Relaxed structures from a DFT study of the hcp Ru(0001) / 6 atomic planes of rock-salt TiN(001) / hcp Ru(0001) junction

They can include metastable forms and reference structures, such as a clean host or a free molecule. Learned potentials proposed many of the starting structures, and made any amorphous part.

The stack (N66Ru160Ti66), relaxed in r2SCAN under constraints:
292
Lattice="9.6549 0 0 2.9465 10.3986 0 0 0 46" pbc="T T F"
Ru 4.085 0.215 6.5
Ru 6.683 0.865 6.5
Ru 9.281 1.515 6.5
Ru 2.224 2.165 6.5
Ru 4.822 2.815 6.5
Ru 7.42 3.464 6.5
Ru 10.018 4.114 6.5
Ru 2.961 4.764 6.5
Ru 5.558 5.414 6.5
Ru 8.156 6.064 6.5
Ru 10.754 6.714 6.5
Ru 3.697 7.364 6.5
Ru 6.295 8.014 6.5
Ru 8.893 8.664 6.5
Ru 11.491 9.314 6.5
Ru 4.434 9.964 6.5
Ru 9.654 0.002 8.636
Ru 2.597 0.652 8.636
Ru 5.195 1.302 8.636
Ru 7.793 1.952 8.636
Ru 10.391 2.601 8.636
Ru 3.334 3.251 8.636
Ru 5.931 3.901 8.636
Ru 8.529 4.551 8.636
Ru 11.127 5.201 8.636
Ru 4.07 5.851 8.636
Ru 6.668 6.501 8.636
Ru 9.266 7.151 8.636
Ru 11.864 7.801 8.636
Ru 4.807 8.451 8.636
Ru 7.405 9.101 8.636
Ru 10.002 9.75 8.636
Ru 4.095 0.214 10.74
Ru 6.689 0.882 10.748
Ru 8.892 8.641 10.748
Ru 11.496 9.295 10.734
Ru 4.442 9.953 10.733
Ru 9.277 1.541 10.762
Ru 2.215 2.195 10.767
Ru 4.821 2.839 10.779
Ru 7.425 3.478 10.788
Ru 10.012 4.119 10.792
Ru 2.955 4.764 10.778
Ru 5.56 5.408 10.776
Ru 8.152 6.052 10.785
Ru 10.737 6.697 10.785
Ru 3.685 7.349 10.769
Ru 6.292 7.996 10.759
Ru 0.008 0.012 12.788
Ru 2.603 0.687 12.794
Ru 5.202 1.333 12.845
Ru 7.408 9.065 12.833
Ru 10.011 9.738 12.797
Ru 7.796 1.969 12.941
Ru 4.055 5.858 12.927
Ru 11.846 7.761 12.904
Ru 4.807 8.41 12.857
Ru 10.386 2.598 12.973
Ru 3.342 3.249 12.951
Ru 5.959 3.896 12.974
Ru 8.555 4.548 13.031
Ru 1.473 5.197 12.986
Ru 6.643 6.499 12.96
Ru 9.233 7.131 12.976
Ru 4.08 0.207 14.791
Ru 11.491 9.331 14.83
Ru 4.451 9.977 14.776
Ru 6.67 0.802 14.889
Ru 2.993 4.841 15.024
Ru 5.503 5.486 15.019
Ru 8.879 8.747 14.967
Ru 9.261 1.366 15.075
Ru 2.241 2.045 15.164
Ru 4.89 2.768 15.203
Ru 7.553 3.433 15.207
Ru 10.157 4.121 15.169
Ru 8.036 6.125 15.168
Ru 10.665 6.771 15.212
Ru 3.648 7.424 15.215
Ru 6.267 8.129 15.163
Ti 4.288 0.49 17.21
Ti 10.967 8.898 17.236
Ti 4.211 9.851 17.181
N 9.06 0.477 17.274
N 2.299 1.424 17.284
Ti 7.2 1.416 17.267
N 5.173 2.361 17.307
Ti 10.073 2.356 17.299
Ti 3.264 3.308 17.295
N 8.05 3.293 17.336
N 1.306 4.213 17.331
Ti 6.149 4.215 17.302
Ti 9.093 5.141 17.32
Ti 2.387 6.077 17.332
N 7.234 6.085 17.327
Ti 5.268 6.986 17.317
N 10.137 7.014 17.324
N 3.354 7.946 17.302
Ti 8.123 7.952 17.29
N 6.226 8.873 17.268
N 9.11 9.862 17.274
N 4.268 5.148 17.376
N 4.236 0.422 19.358
Ti 9.076 0.42 19.404
Ti 2.321 1.357 19.394
N 7.136 1.37 19.379
Ti 5.202 2.318 19.417
N 10.038 2.317 19.398
N 3.28 3.262 19.407
Ti 8.094 3.263 19.43
Ti 1.348 4.203 19.442
N 6.187 4.208 19.413
Ti 4.266 5.148 19.446
N 9.095 5.152 19.416
N 2.345 6.097 19.417
Ti 7.184 6.097 19.437
N 5.251 7.043 19.407
Ti 10.092 7.047 19.424
Ti 3.329 7.997 19.408
N 8.147 7.992 19.387
Ti 6.208 8.948 19.374
N 11.048 8.941 19.366
N 4.292 9.881 19.358
Ti 9.107 9.884 19.399
Ti 4.249 0.423 21.519
N 9.072 0.427 21.492
N 2.316 1.37 21.493
Ti 7.151 1.37 21.526
N 5.216 2.313 21.502
Ti 10.043 2.317 21.534
Ti 3.284 3.258 21.544
N 8.117 3.26 21.508
N 1.361 4.207 21.517
Ti 6.189 4.202 21.547
N 4.263 5.152 21.524
Ti 9.09 5.151 21.542
Ti 2.337 6.098 21.543
N 7.167 6.097 21.513
Ti 5.244 7.045 21.537
N 10.067 7.044 21.502
N 3.313 7.993 21.492
Ti 8.141 7.989 21.527
N 6.215 8.937 21.481
Ti 11.037 8.942 21.514
Ti 4.289 9.888 21.521
N 9.117 9.882 21.49
N 4.242 0.429 23.623
Ti 9.079 0.428 23.588
Ti 2.317 1.372 23.596
N 7.142 1.375 23.631
Ti 5.207 2.321 23.603
N 10.043 2.317 23.642
N 3.289 3.261 23.637
Ti 8.113 3.262 23.606
Ti 1.365 4.196 23.614
N 6.191 4.206 23.641
Ti 4.269 5.148 23.617
N 9.092 5.15 23.645
N 2.339 6.095 23.636
Ti 7.166 6.101 23.603
N 5.239 7.044 23.625
Ti 10.065 7.044 23.591
Ti 3.314 7.991 23.584
N 8.139 7.99 23.614
Ti 6.213 8.937 23.588
N 11.043 8.935 23.606
N 4.291 9.88 23.616
Ti 9.117 9.884 23.586
Ti 4.266 0.429 25.71
N 9.079 0.426 25.719
N 2.321 1.374 25.739
Ti 7.152 1.38 25.723
Ti 3.283 3.267 25.728
Ti 6.2 4.2 25.729
Ti 9.095 5.139 25.741
Ti 2.318 6.099 25.714
N 7.158 6.098 25.736
Ti 5.214 7.043 25.698
N 10.055 7.043 25.728
N 3.309 7.99 25.72
Ti 8.127 7.985 25.686
N 6.217 8.935 25.714
Ti 11.047 8.93 25.683
Ti 4.31 9.879 25.693
N 9.121 9.879 25.711
N 5.223 2.322 25.759
Ti 10.033 2.331 25.751
N 8.122 3.263 25.772
N 1.358 4.203 25.772
N 4.257 5.151 25.756
N 4.312 0.397 27.802
Ti 9.097 0.368 27.812
Ti 2.294 1.337 27.84
N 7.183 1.327 27.826
N 9.073 5.204 27.847
N 2.293 6.142 27.824
Ti 7.19 6.138 27.832
N 5.171 7.074 27.797
Ti 10.039 7.089 27.836
Ti 3.271 7.996 27.831
N 8.082 7.993 27.803
Ti 6.215 8.921 27.81
N 11.044 8.929 27.753
N 4.355 9.867 27.799
Ti 9.164 9.857 27.797
Ti 5.137 2.283 27.896
N 10.055 2.256 27.862
N 3.282 3.247 27.855
Ti 8.041 3.232 27.948
Ti 1.41 4.269 27.921
N 6.18 4.257 27.857
Ti 4.318 5.198 27.86
Ru 4.836 0.147 29.913
Ru 7.475 0.8 29.913
Ru 2.01 6.542 29.928
Ru 4.671 7.207 29.926
Ru 0.438 1.505 29.969
Ru 9.015 5.82 29.965
Ru 7.273 7.897 29.963
Ru 5.153 9.899 29.96
Ru 6.379 5.139 30.054
Ru 9.764 8.617 30.108
Ru 12.274 9.26 30.112
Ru 3.05 2.12 30.167
Ru 3.788 4.574 30.239
Ru 5.663 2.705 30.302
Ru 1.198 3.98 30.339
Ru 8.277 3.353 30.355
Ru 5.672 8.323 32.099
Ru 8.244 8.973 32.144
Ru 3.404 0.506 32.155
Ru 6.017 1.137 32.227
Ru 4.914 5.743 32.188
Ru 7.504 6.372 32.158
Ru 10.114 7.024 32.179
Ru 3.077 7.671 32.156
Ru 10.826 9.634 32.204
Ru 3.76 10.273 32.17
Ru 8.633 1.786 32.274
Ru 1.579 2.441 32.298
Ru 4.182 3.114 32.334
Ru 6.78 3.786 32.342
Ru 9.376 4.461 32.336
Ru 2.32 5.107 32.283
Ru 4.907 0.073 34.345
Ru 4.542 7.253 34.342
Ru 7.129 7.893 34.338
Ru 5.269 9.827 34.345
Ru 7.511 0.725 34.361
Ru 0.463 1.372 34.371
Ru 3.063 2.017 34.382
Ru 5.667 2.671 34.396
Ru 8.268 3.329 34.397
Ru 1.212 3.989 34.39
Ru 3.806 4.657 34.382
Ru 6.394 5.316 34.368
Ru 8.987 5.97 34.362
Ru 1.938 6.613 34.351
Ru 9.727 8.539 34.352
Ru 2.677 9.182 34.354
Ru 3.437 0.527 36.494
Ru 6.034 1.177 36.494
Ru 8.632 1.827 36.494
Ru 1.575 2.476 36.494
Ru 4.173 3.126 36.494
Ru 6.771 3.776 36.494
Ru 9.369 4.426 36.494
Ru 2.312 5.076 36.494
Ru 4.91 5.726 36.494
Ru 7.508 6.376 36.494
Ru 10.106 7.026 36.494
Ru 3.049 7.676 36.494
Ru 5.646 8.326 36.494
Ru 8.244 8.976 36.494
Ru 10.842 9.625 36.494
Ru 3.785 10.275 36.494
Ru 4.925 0.09 38.63
Ru 7.523 0.74 38.63
Ru 0.466 1.39 38.63
Ru 3.064 2.04 38.63
Ru 5.662 2.69 38.63
Ru 8.259 3.339 38.63
Ru 1.202 3.989 38.63
Ru 3.8 4.639 38.63
Ru 6.398 5.289 38.63
Ru 8.996 5.939 38.63
Ru 1.939 6.589 38.63
Ru 4.537 7.239 38.63
Ru 7.135 7.889 38.63
Ru 9.733 8.539 38.63
Ru 2.676 9.189 38.63
Ru 5.273 9.839 38.63

One of the parted halves (N66Ru80Ti66), relaxed in r2SCAN with the first 32 atoms held:
212
Lattice="9.6549 0 0 2.9465 10.3986 0 0 0 46" pbc="T T F"
Ru 4.085 0.215 6.5
Ru 6.683 0.865 6.5
Ru 9.281 1.515 6.5
Ru 2.224 2.165 6.5
Ru 4.822 2.815 6.5
Ru 7.42 3.464 6.5
Ru 10.018 4.114 6.5
Ru 2.961 4.764 6.5
Ru 5.558 5.414 6.5
Ru 8.156 6.064 6.5
Ru 10.754 6.714 6.5
Ru 3.697 7.364 6.5
Ru 6.295 8.014 6.5
Ru 8.893 8.664 6.5
Ru 11.491 9.314 6.5
Ru 4.434 9.964 6.5
Ru 9.654 0.002 8.636
Ru 2.597 0.652 8.636
Ru 5.195 1.302 8.636
Ru 7.793 1.952 8.636
Ru 10.391 2.601 8.636
Ru 3.334 3.251 8.636
Ru 5.931 3.901 8.636
Ru 8.529 4.551 8.636
Ru 11.127 5.201 8.636
Ru 4.07 5.851 8.636
Ru 6.668 6.501 8.636
Ru 9.266 7.151 8.636
Ru 11.864 7.801 8.636
Ru 4.807 8.451 8.636
Ru 7.405 9.101 8.636
Ru 10.002 9.75 8.636
Ru 4.094 0.211 10.739
Ru 6.689 0.879 10.747
Ru 11.493 9.295 10.736
Ru 4.441 9.951 10.732
Ru 9.277 1.541 10.76
Ru 2.215 2.196 10.766
Ru 4.819 2.84 10.777
Ru 7.423 3.481 10.786
Ru 10.013 4.12 10.791
Ru 2.954 4.766 10.781
Ru 5.558 5.41 10.777
Ru 8.153 6.054 10.786
Ru 10.738 6.698 10.785
Ru 3.683 7.349 10.772
Ru 6.291 7.996 10.761
Ru 8.891 8.642 10.752
Ru 0.005 0.007 12.787
Ru 2.6 0.682 12.791
Ru 5.197 1.331 12.838
Ru 7.409 9.064 12.841
Ru 10.01 9.736 12.804
Ru 7.794 1.971 12.927
Ru 3.337 3.251 12.95
Ru 4.055 5.856 12.933
Ru 11.839 7.765 12.918
Ru 4.805 8.413 12.865
Ru 10.385 2.599 12.966
Ru 5.956 3.898 12.967
Ru 8.556 4.551 13.023
Ru 1.476 5.196 13
Ru 6.641 6.497 12.962
Ru 9.229 7.134 12.98
Ru 4.075 0.208 14.787
Ru 11.488 9.34 14.846
Ru 4.442 9.979 14.78
Ru 6.667 0.814 14.87
Ru 9.257 1.377 15.036
Ru 3.007 4.835 15.046
Ru 5.504 5.478 15.022
Ru 8.877 8.758 14.999
Ru 2.233 2.034 15.141
Ru 4.884 2.75 15.178
Ru 7.545 3.428 15.189
Ru 10.161 4.108 15.167
Ru 8.033 6.123 15.154
Ru 10.659 6.768 15.193
Ru 3.641 7.43 15.193
Ru 6.261 8.124 15.157
Ti 4.256 0.43 17.226
Ti 4.191 9.795 17.206
N 9.035 0.42 17.265
N 2.274 1.378 17.272
Ti 7.177 1.367 17.269
N 5.149 2.311 17.293
Ti 10.048 2.303 17.305
N 8.025 3.243 17.32
Ti 3.238 3.253 17.304
N 1.275 4.165 17.317
Ti 6.122 4.165 17.308
N 4.23 5.102 17.324
Ti 9.059 5.092 17.323
Ti 2.351 6.039 17.34
N 7.202 6.042 17.316
Ti 5.245 6.948 17.327
N 10.108 6.971 17.319
N 3.328 7.9 17.298
Ti 8.096 7.905 17.307
N 6.2 8.829 17.269
Ti 10.945 8.852 17.259
N 9.082 9.801 17.258
N 4.21 0.374 19.355
Ti 9.048 0.376 19.406
Ti 2.293 1.312 19.398
N 7.106 1.32 19.371
Ti 5.175 2.269 19.419
N 10.008 2.268 19.391
N 3.251 3.215 19.397
Ti 8.063 3.216 19.431
Ti 1.315 4.158 19.443
N 6.157 4.161 19.401
Ti 4.237 5.099 19.44
N 9.066 5.104 19.408
N 2.317 6.048 19.41
Ti 7.16 6.044 19.44
N 5.223 6.992 19.404
Ti 10.064 6.993 19.428
Ti 3.301 7.944 19.416
N 8.121 7.942 19.391
Ti 6.181 8.895 19.388
N 11.022 8.891 19.371
N 4.265 9.834 19.357
Ti 9.081 9.835 19.404
Ti 4.217 0.372 21.495
N 9.042 0.375 21.511
N 2.287 1.319 21.508
Ti 7.122 1.315 21.501
N 5.187 2.263 21.514
Ti 10.017 2.264 21.509
Ti 3.256 3.208 21.515
N 8.087 3.21 21.522
N 1.334 4.157 21.528
Ti 6.157 4.153 21.518
N 4.237 5.104 21.531
Ti 9.062 5.103 21.519
Ti 2.314 6.054 21.517
N 7.139 6.05 21.528
Ti 5.22 6.998 21.514
N 10.041 6.998 21.522
N 3.287 7.944 21.514
Ti 8.116 7.944 21.511
N 6.186 8.887 21.506
Ti 11.009 8.893 21.502
Ti 4.256 9.835 21.5
N 9.087 9.831 21.511
N 4.213 0.376 23.606
Ti 9.042 0.374 23.627
Ti 2.288 1.317 23.628
N 7.113 1.321 23.606
Ti 5.185 2.262 23.626
N 10.015 2.265 23.607
N 3.261 3.211 23.608
Ti 8.086 3.209 23.628
Ti 1.333 4.156 23.632
N 6.162 4.158 23.611
Ti 4.236 5.104 23.638
N 9.065 5.104 23.614
N 2.312 6.05 23.612
Ti 7.14 6.052 23.632
N 5.212 6.996 23.609
Ti 10.043 6.998 23.629
Ti 3.288 7.944 23.627
N 8.113 7.941 23.607
Ti 6.186 8.89 23.628
N 11.015 8.886 23.605
N 4.261 9.831 23.606
Ti 9.086 9.832 23.627
Ti 4.215 0.377 25.715
N 9.041 0.377 25.734
N 2.287 1.322 25.734
Ti 7.114 1.321 25.714
N 5.188 2.267 25.735
Ti 10.014 2.267 25.713
Ti 3.261 3.212 25.711
N 8.089 3.212 25.737
N 1.335 4.158 25.738
Ti 6.164 4.157 25.712
N 4.237 5.103 25.74
Ti 9.064 5.103 25.715
Ti 2.309 6.049 25.714
N 7.138 6.049 25.738
Ti 5.211 6.995 25.711
N 10.039 6.995 25.738
N 3.285 7.94 25.736
Ti 8.113 7.94 25.712
N 6.186 8.885 25.734
Ti 11.013 8.886 25.714
Ti 4.26 9.831 25.713
N 9.087 9.83 25.733
Ti 9.041 0.377 27.714
Ti 2.288 1.323 27.714
Ti 5.189 2.268 27.714
Ti 8.089 3.213 27.715
Ti 1.334 4.159 27.716
Ti 4.236 5.103 27.715
Ti 7.138 6.048 27.716
Ti 10.039 6.993 27.715
Ti 3.285 7.938 27.715
Ti 6.185 8.884 27.714
Ti 9.086 9.831 27.714
N 4.213 0.377 27.874
N 7.114 1.322 27.875
N 10.015 2.267 27.875
N 3.262 3.212 27.874
N 6.163 4.158 27.875
N 9.064 5.103 27.877
N 2.31 6.049 27.876
N 5.211 6.995 27.875
N 8.113 7.94 27.874
N 11.014 8.885 27.874
N 4.259 9.83 27.873

One of the parted halves (Ru80), relaxed in r2SCAN with the first 32 atoms held:
80
Lattice="9.6549 0 0 2.9465 10.3986 0 0 0 46" pbc="T T F"
Ru 3.437 0.527 36.494
Ru 6.034 1.177 36.494
Ru 8.632 1.827 36.494
Ru 1.575 2.476 36.494
Ru 4.173 3.126 36.494
Ru 6.771 3.776 36.494
Ru 9.369 4.426 36.494
Ru 2.312 5.076 36.494
Ru 4.91 5.726 36.494
Ru 7.508 6.376 36.494
Ru 10.106 7.026 36.494
Ru 3.049 7.676 36.494
Ru 5.646 8.326 36.494
Ru 8.244 8.976 36.494
Ru 10.842 9.625 36.494
Ru 3.785 10.275 36.494
Ru 4.925 0.09 38.63
Ru 7.523 0.74 38.63
Ru 0.466 1.39 38.63
Ru 3.064 2.04 38.63
Ru 5.662 2.69 38.63
Ru 8.259 3.339 38.63
Ru 1.202 3.989 38.63
Ru 3.8 4.639 38.63
Ru 6.398 5.289 38.63
Ru 8.996 5.939 38.63
Ru 1.939 6.589 38.63
Ru 4.537 7.239 38.63
Ru 7.135 7.889 38.63
Ru 9.733 8.539 38.63
Ru 2.676 9.189 38.63
Ru 5.273 9.839 38.63
Ru 4.928 0.086 30.149
Ru 7.526 0.737 30.148
Ru 0.47 1.385 30.148
Ru 3.066 2.038 30.148
Ru 5.664 2.686 30.148
Ru 8.262 3.335 30.149
Ru 1.205 3.986 30.148
Ru 3.805 4.636 30.149
Ru 6.402 5.287 30.148
Ru 8.999 5.936 30.148
Ru 1.942 6.584 30.149
Ru 4.539 7.236 30.148
Ru 7.138 7.885 30.149
Ru 9.735 8.535 30.149
Ru 2.678 9.185 30.149
Ru 5.277 9.835 30.148
Ru 3.437 0.526 32.204
Ru 6.035 1.175 32.205
Ru 8.633 1.825 32.205
Ru 1.576 2.475 32.205
Ru 4.173 3.125 32.206
Ru 6.772 3.775 32.204
Ru 9.369 4.425 32.205
Ru 2.313 5.075 32.204
Ru 4.91 5.725 32.205
Ru 7.508 6.374 32.205
Ru 10.106 7.024 32.205
Ru 3.049 7.674 32.205
Ru 5.647 8.324 32.205
Ru 8.245 8.974 32.204
Ru 10.842 9.624 32.205
Ru 3.785 10.274 32.204
Ru 4.925 0.088 34.357
Ru 7.523 0.738 34.357
Ru 0.466 1.388 34.357
Ru 3.064 2.038 34.357
Ru 5.662 2.688 34.357
Ru 8.259 3.338 34.357
Ru 1.203 3.988 34.357
Ru 3.8 4.638 34.357
Ru 6.398 5.287 34.357
Ru 8.996 5.937 34.357
Ru 1.939 6.587 34.357
Ru 4.537 7.237 34.358
Ru 7.135 7.887 34.357
Ru 9.733 8.537 34.357
Ru 2.676 9.187 34.357
Ru 5.274 9.837 34.357
